Relaxed structures: V5W4

In V5W4, every V atom was replaced by Cr, Nb or Mo. Each began in the structure of V5W4, and the atoms and the lattice relaxed within its symmetry.

V5W4 (P-3m1), relaxed in PBEsol (GPAW):
{"group": "P-3m1", "cell": {"a": 4.312, "c": 7.903}, "sites": [["V", "1a", 0, 0, 0], ["V", "2d", "1/3", "2/3", 0.2233], ["V", "2d", "1/3", "2/3", 0.5555], ["W", "2c", 0, 0, 0.3343], ["W", "2d", "1/3", "2/3", 0.8882]]}

V5W4 (P-3m1), relaxed in OFR2 (VASP):
{"group": "P-3m1", "cell": {"a": 4.311, "c": 7.931}, "sites": [["V", "1a", 0, 0, 0], ["V", "2d", "1/3", "2/3", 0.2234], ["V", "2d", "1/3", "2/3", 0.5554], ["W", "2c", 0, 0, 0.3343], ["W", "2d", "1/3", "2/3", 0.8882]]}

Cr5W4 (P-3m1), relaxed in OFR2 (VASP):
{"group": "P-3m1", "cell": {"a": 4.219, "c": 7.745}, "sites": [["Cr", "1a", 0, 0, 0], ["Cr", "2d", "1/3", "2/3", 0.2263], ["Cr", "2d", "1/3", "2/3", 0.5503], ["W", "2c", 0, 0, 0.332], ["W", "2d", "1/3", "2/3", 0.8874]]}

Nb5W4 (P-3m1), relaxed in OFR2 (VASP):
{"group": "P-3m1", "cell": {"a": 4.56, "c": 8.335}, "sites": [["Nb", "1a", 0, 0, 0], ["Nb", "2d", "1/3", "2/3", 0.2184], ["Nb", "2d", "1/3", "2/3", 0.5605], ["W", "2c", 0, 0, 0.3365], ["W", "2d", "1/3", "2/3", 0.8885]]}

Mo5W4 (P-3m1), relaxed in PBEsol (GPAW):
{"group": "P-3m1", "cell": {"a": 4.445, "c": 8.139}, "sites": [["Mo", "1a", 0, 0, 0], ["Mo", "2d", "1/3", "2/3", 0.2221], ["Mo", "2d", "1/3", "2/3", 0.5554], ["W", "2c", 0, 0, 0.3335], ["W", "2d", "1/3", "2/3", 0.8885]]}

Mo5W4 (P-3m1), relaxed in OFR2 (VASP):
{"group": "P-3m1", "cell": {"a": 4.457, "c": 8.155}, "sites": [["Mo", "1a", 0, 0, 0], ["Mo", "2d", "1/3", "2/3", 0.222], ["Mo", "2d", "1/3", "2/3", 0.5555], ["W", "2c", 0, 0, 0.3335], ["W", "2d", "1/3", "2/3", 0.8885]]}

Cr5W4 (P-3m1), held on the lattice of V5W4, relaxed in r2SCAN (VASP):
{"group": "P-3m1", "cell": {"a": 4.335, "c": 7.955}, "sites": [["Cr", "1a", 0, 0, 0], ["Cr", "2d", "1/3", "2/3", 0.2252], ["Cr", "2d", "1/3", "2/3", 0.5517], ["W", "2c", 0, 0, 0.3321], ["W", "2d", "1/3", "2/3", 0.8872]]}

Cr5W4 (P-3m1), held on the lattice of V5W4, relaxed in PBEsol (GPAW):
{"group": "P-3m1", "cell": {"a": 4.312, "c": 7.902}, "sites": [["Cr", "1a", 0, 0, 0], ["Cr", "2d", "1/3", "2/3", 0.2248], ["Cr", "2d", "1/3", "2/3", 0.5525], ["W", "2c", 0, 0, 0.3325], ["W", "2d", "1/3", "2/3", 0.8874]]}

Cr5W4 (P-3m1), held on the lattice of V5W4, relaxed in OFR2 (VASP):
{"group": "P-3m1", "cell": {"a": 4.311, "c": 7.93}, "sites": [["Cr", "1a", 0, 0, 0], ["Cr", "2d", "1/3", "2/3", 0.2252], ["Cr", "2d", "1/3", "2/3", 0.5517], ["W", "2c", 0, 0, 0.3323], ["W", "2d", "1/3", "2/3", 0.8872]]}
